Relaxed structures: P21/c As2S3(010) on P-3m1 CaMg2As2(0001)

2 cells of As2S3(010) on 6 of CaMg2As2(0001), with [100] along [11-20]; the film is strained by +1.9% and −1.8% in the plane and +0.5% along its normal. The learned potential PET-MAD placed the film on the substrate, for up to three pairs of terminations. DFT then relaxed up to 6 Å on each side of the interface, with the rest of the substrate held and the rest of the film rigid, and the same atoms of each slab alone.

The interface (68 As, 18 Ca, 36 Mg and 48 S atoms), relaxed in r2SCAN+rVV10:
170
Lattice="4.3354 0 0 0 22.5276 0 0 0 51.84" pbc="T T F"
Mg 2.165 1.256 6.57
Mg 4.333 5.011 6.57
Mg 2.165 8.765 6.57
Mg 4.333 12.52 6.57
Mg 2.165 16.274 6.57
Mg 4.333 20.029 6.57
As 4.334 2.506 7.189
As 2.166 6.261 7.189
As 4.334 10.015 7.189
As 2.166 13.77 7.189
As 4.334 17.525 7.189
As 2.166 21.279 7.189
Ca 0.004 0.004 9.024
Ca 2.171 3.759 9.024
Ca 0.004 7.513 9.024
Ca 2.171 11.268 9.024
Ca 0.004 15.023 9.024
Ca 2.171 18.777 9.024
As 2.168 1.251 10.771
As 0 5.006 10.771
As 2.168 8.76 10.771
As 0 12.515 10.771
As 2.168 16.269 10.771
As 0 20.024 10.771
Mg 0 2.503 11.59
Mg 2.168 6.258 11.59
Mg 0 10.012 11.59
Mg 2.168 13.767 11.59
Mg 0 17.521 11.59
Mg 2.168 21.276 11.59
Mg 2.168 1.252 13.492
Mg 0 5.006 13.492
Mg 2.168 8.761 13.492
Mg 0 12.515 13.492
Mg 2.168 16.27 13.492
Mg 0 20.024 13.492
As 0 2.503 14.31
As 2.168 6.258 14.31
As 0 10.012 14.31
As 2.168 13.767 14.31
As 0 17.521 14.31
As 2.168 21.276 14.31
Ca 0 0 16.09
Ca 2.168 3.755 16.09
Ca 0 7.509 16.09
Ca 2.168 11.264 16.09
Ca 0 15.018 16.09
Ca 2.168 18.773 16.09
As 2.168 1.252 17.87
As 0 5.006 17.87
As 2.168 8.761 17.87
As 0 12.515 17.87
As 2.168 16.27 17.87
As 0 20.024 17.87
Mg 0 2.503 18.689
Mg 2.168 6.258 18.689
Mg 0 10.012 18.689
Mg 2.168 13.767 18.689
Mg 0 17.521 18.689
Mg 2.168 21.276 18.689
Mg 2.168 1.252 20.591
Mg 0 5.006 20.591
Mg 2.168 8.761 20.591
Mg 0 12.515 20.591
Mg 2.168 16.27 20.591
Mg 0 20.024 20.591
As 2.156 6.259 21.38
As 4.327 10.024 21.39
As 2.168 13.758 21.405
As 0.012 17.523 21.384
As 2.179 21.298 21.421
As 0 2.482 21.467
Ca 2.155 3.836 23.126
Ca 4.285 7.586 23.153
Ca 2.135 11.25 23.213
Ca 0.011 15.004 23.163
Ca 2.227 18.77 23.172
Ca 0.028 22.413 23.259
As 4.216 5.068 24.822
As 2.107 8.79 24.912
As 2.249 16.243 24.902
As 0.101 20 24.896
As 4.281 12.512 25.049
As 2.309 1.215 25.274
Mg 0.105 17.509 25.589
Mg 0.149 2.687 25.742
Mg 1.988 6.346 25.679
Mg 2.116 13.786 25.696
Mg 4.27 9.947 25.782
Mg 2.282 20.878 26.112
As 2.573 1.3 27.839
S 0.264 6.547 27.846
S 4.077 22.155 27.822
As 3.035 4.887 27.956
S 0.226 11.008 28.115
S 4.027 17.469 28.052
S 4.261 2.994 28.29
As 2.939 12.558 28.542
As 2.608 15.797 28.596
S 1.757 19.925 29.015
S 2.205 8.612 29.26
S 4.086 14.264 29.515
As 0.942 6.847 30.041
As 0.513 18.328 30.037
As 0.411 21.616 30.108
S 2.455 5.178 30.171
As 0.81 10.139 30.209
S 1.845 0.567 30.627
S 2.262 11.816 30.633
S 1.972 16.695 30.593
S 2.147 8.218 32.775
S 2.147 19.482 32.775
S 2.148 3.196 32.976
S 2.148 14.46 32.976
As 3.647 9.781 33.502
As 3.647 21.045 33.502
As 3.665 1.661 33.649
As 3.665 12.925 33.649
S 0.181 5.678 33.778
S 0.181 16.942 33.778
S 2.366 0.046 34.624
S 2.366 11.31 34.624
As 1.497 7.284 34.747
As 1.497 18.547 34.747
As 1.471 4.156 34.894
As 1.471 15.42 34.894
S 4.307 8.808 35.421
S 4.307 20.072 35.421
S 4.298 2.604 35.626
S 4.298 13.868 35.626
S 4.214 6.011 37.609
S 4.214 17.275 37.609
S 4.219 11.025 37.798
S 4.219 22.288 37.798
As 2.715 4.445 38.336
As 2.715 15.708 38.336
As 2.702 1.299 38.468
As 2.702 12.563 38.468
S 1.836 8.543 38.617
S 1.836 19.807 38.617
S 4.002 2.911 39.447
S 4.002 14.175 39.447
As 0.534 6.929 39.589
As 0.534 18.193 39.589
As 0.547 10.078 39.725
As 0.547 21.341 39.725
S 2.056 5.403 40.262
S 2.056 16.667 40.262
S 2.063 0.366 40.448
S 2.063 11.63 40.448
S 2.309 8.165 42.539
S 2.309 19.429 42.539
S 2.313 3.237 42.679
S 2.313 14.501 42.679
As 3.818 9.756 43.211
As 3.818 21.02 43.211
As 3.839 1.67 43.282
As 3.839 12.934 43.282
S 0.348 5.684 43.611
S 0.348 16.948 43.611
S 2.521 0.057 44.233
S 2.521 11.32 44.233
As 1.669 7.3 44.532
As 1.669 18.564 44.532
As 1.652 4.097 44.647
As 1.652 15.361 44.647
S 0.156 8.873 45.174
S 0.156 20.137 45.174
S 0.144 2.518 45.282
S 0.144 13.782 45.282

The strained slab of P21/c As2S3(010) alone (32 As and 48 S atoms), relaxed in r2SCAN+rVV10:
80
Lattice="4.3354 0 0 0 22.5276 0 0 0 30.72" pbc="T T F"
S 4.239 6.148 6.696
S 4.238 17.412 6.695
S 4.228 11.031 6.811
S 4.229 22.296 6.812
As 2.752 4.56 7.332
As 2.751 15.823 7.33
As 2.736 1.351 7.456
As 2.735 12.614 7.456
S 1.874 8.593 7.74
S 1.875 19.859 7.74
S 4.043 2.971 8.388
S 4.042 14.235 8.386
As 0.559 6.984 8.699
As 0.559 18.249 8.696
As 0.581 10.153 8.773
As 0.582 21.419 8.773
S 2.068 5.413 9.3
S 2.068 16.677 9.297
S 2.067 0.493 9.447
S 2.066 11.755 9.447
S 2.347 8.277 11.523
S 2.347 19.541 11.523
S 2.348 3.256 11.724
S 2.348 14.52 11.724
As 3.847 9.841 12.25
As 3.847 21.105 12.25
As 3.865 1.721 12.398
As 3.865 12.985 12.398
S 0.381 5.737 12.526
S 0.381 17.001 12.526
S 2.566 0.106 13.372
S 2.566 11.37 13.372
As 1.697 7.343 13.495
As 1.697 18.607 13.495
As 1.671 4.216 13.642
As 1.671 15.479 13.642
S 0.171 8.868 14.169
S 0.171 20.132 14.169
S 0.163 2.664 14.374
S 0.163 13.927 14.374
S 0.079 6.071 16.358
S 0.079 17.334 16.358
S 0.083 11.084 16.547
S 0.083 22.348 16.547
As 2.915 4.504 17.084
As 2.915 15.768 17.084
As 2.902 1.359 17.217
As 2.902 12.622 17.217
S 2.037 8.603 17.365
S 2.037 19.867 17.365
S 4.202 2.971 18.195
S 4.202 14.235 18.195
As 0.734 6.989 18.337
As 0.734 18.253 18.337
As 0.748 10.137 18.474
As 0.748 21.401 18.474
S 2.256 5.463 19.01
S 2.256 16.727 19.01
S 2.263 0.426 19.196
S 2.263 11.69 19.196
S 2.509 8.225 21.287
S 2.509 19.489 21.287
S 2.514 3.297 21.427
S 2.514 14.561 21.427
As 4.039 1.73 22.031
As 4.018 9.816 21.959
As 4.039 12.993 22.031
As 4.018 21.08 21.959
S 0.548 5.743 22.359
S 0.548 17.007 22.359
S 2.721 0.116 22.982
S 2.721 11.38 22.982
As 1.869 7.359 23.281
As 1.869 18.623 23.281
As 1.852 4.157 23.395
As 1.852 15.42 23.395
S 0.356 8.933 23.922
S 0.356 20.197 23.922
S 0.344 2.578 24.03
S 0.344 13.842 24.03
